Relaxed surfaces of Mn4TeSe3O12 (Pm)

Miller indices refer to the conventional cell with roughly a = 6.1 Å, b = 7.9 Å, c = 5.2 Å, beta = 90.0°. A slab's termination, or an adsorbate's site, needn't be the most stable one. Unless it was free, the lattice is the bulk crystal's, which may come from another functional.

A (001) slab (8 Mn, 24 O, 6 Se and 2 Te atoms), relaxed in r2SCAN+U with the first 18 atoms held:
40
Lattice="6.1317 0 0 0 7.8767 0 0 0 24.1745" pbc="T T F"
O 1.928 2.631 10.079
O 1.928 5.246 10.079
Se 2.876 3.938 10.689
Mn 6.119 1.995 10.819
Mn 6.119 5.882 10.819
Se 3.164 0 10.887
O 4.113 1.324 11.471
O 4.113 6.553 11.471
O 5.597 3.938 11.801
O 2.547 3.938 12.373
O 1.06 1.399 12.695
O 1.06 6.478 12.695
Te 6.078 0 13.335
Mn 2.963 1.997 13.396
Mn 2.963 5.88 13.396
Se 5.907 3.938 13.49
O 4.953 2.618 14.085
O 4.953 5.258 14.085
O 1.328 1.409 7.423
O 3.581 3.945 7.431
O 1.326 6.475 7.424
Te 0.202 0.005 7.889
Se 5.232 3.943 7.923
Mn 2.978 1.967 8.336
Mn 2.975 5.916 8.335
O 5.055 2.572 8.947
O 5.058 5.312 8.949
O 3.505 0.001 9.201
O 0.356 0.004 9.794
O 3.417 0 14.493
O 0.404 0 15.167
O 1.901 2.578 15.256
O 1.902 5.297 15.256
Mn 5.97 1.953 15.907
Mn 5.97 5.924 15.907
Se 3.303 0 16.248
Se 2.073 3.938 16.28
O 4.255 1.325 16.707
O 4.256 6.552 16.708
O 0.413 3.938 16.776

A (001) slab (8 Mn, 24 O, 6 Se and 2 Te atoms), relaxed in r2SCAN+U with the first 18 atoms held:
40
Lattice="6.1317 0 0 0 7.8767 0 0 0 23.9926" pbc="T T F"
O 1.095 1.399 9.891
O 1.095 6.478 9.891
Te 6.113 0 10.532
Mn 2.998 1.997 10.592
Mn 2.998 5.88 10.592
Se 5.942 3.938 10.687
O 4.988 2.618 11.282
O 4.988 5.258 11.282
O 3.455 0 11.619
O 0.387 0 12.373
O 1.928 2.631 12.51
O 1.928 5.246 12.51
Se 2.876 3.938 13.119
Mn 6.119 1.995 13.249
Mn 6.119 5.882 13.249
Se 3.164 0 13.317
O 4.113 1.324 13.901
O 4.113 6.553 13.901
O 5.657 0.005 7.271
O 1.764 2.632 7.264
O 1.766 5.253 7.265
Se 3.986 0.004 7.708
Se 2.727 3.942 7.74
Mn 0.083 2.029 8.136
Mn 0.082 5.852 8.135
O 4.12 1.374 8.734
O 4.123 6.509 8.733
O 5.603 3.939 9.003
O 2.608 3.94 9.49
O 5.616 3.939 14.297
O 2.518 3.939 14.796
O 1.012 1.459 15.095
O 1.013 6.42 15.096
Mn 3.065 1.995 15.643
Mn 3.065 5.884 15.643
Se 5.726 3.94 16.042
Te 0.733 0.002 16.245
O 4.761 2.621 16.506
O 4.762 5.259 16.505
O 2.579 0.002 16.637

A (110) slab (12 Mn, 36 O, 9 Se and 3 Te atoms), relaxed in r2SCAN+U with the first 26 atoms held:
60
Lattice="5.2336 0 0 -0.041 9.9819 0 0 0 28.6769" pbc="T T F"
O 3.548 4.133 11.545
Se 0.001 4.33 11.799
O 0.602 2.705 11.86
O 3.228 1.157 11.978
Se 2.609 9.509 12.04
O 0.909 9.681 12.261
O 1.81 6.67 12.676
Mn 2.562 2.916 13.146
Mn 5.119 7.82 13.121
O 3.187 9.049 13.605
O 4.1 6.028 13.98
Se 2.413 6.223 14.231
O 1.81 4.607 14.283
Te 5.078 1.327 14.353
O 4.431 3.112 14.368
O 1.684 1.584 14.682
O 0.562 8.555 15.077
Mn 5.119 4.756 15.506
Mn 2.521 9.75 15.597
O 4.431 0.904 16.087
O 3.507 7.899 16.384
Se 5.194 8.096 16.637
O 0.562 6.472 16.698
O 3.187 4.923 16.817
Se 2.609 3.294 16.879
O 0.909 3.465 17.1
Se 2.558 5.958 7.204
O 2.753 7.643 7.309
O 0.906 5.75 7.498
O 1.716 2.98 7.88
Mn 5.172 4.085 8.36
O 3.302 5.368 8.683
Mn 2.57 9.152 8.653
O 4.102 2.278 8.967
Se 2.422 2.506 9.324
O 1.807 0.86 9.405
Te 5.077 7.492 9.501
O 4.49 9.312 9.487
O 1.646 7.759 9.967
O 0.612 4.809 10.251
Mn 5.15 1.024 10.608
Mn 2.564 5.947 10.774
O 4.392 7.101 11.217
O 1.765 0.456 17.509
Mn 5.132 1.653 17.977
Mn 2.511 6.63 18.09
O 3.197 2.808 18.422
O 4.034 9.824 18.715
Se 2.411 0.054 19.055
O 1.82 8.395 19.166
Te 5.015 5.041 19.31
O 4.357 6.853 19.266
O 1.62 5.337 19.68
O 0.634 2.277 19.964
Mn 5.093 8.524 20.056
Mn 2.544 3.469 20.379
O 4.272 4.577 20.937
O 3.489 1.775 21.157
O 0.201 0.009 21.364
Se 5.14 1.674 21.464
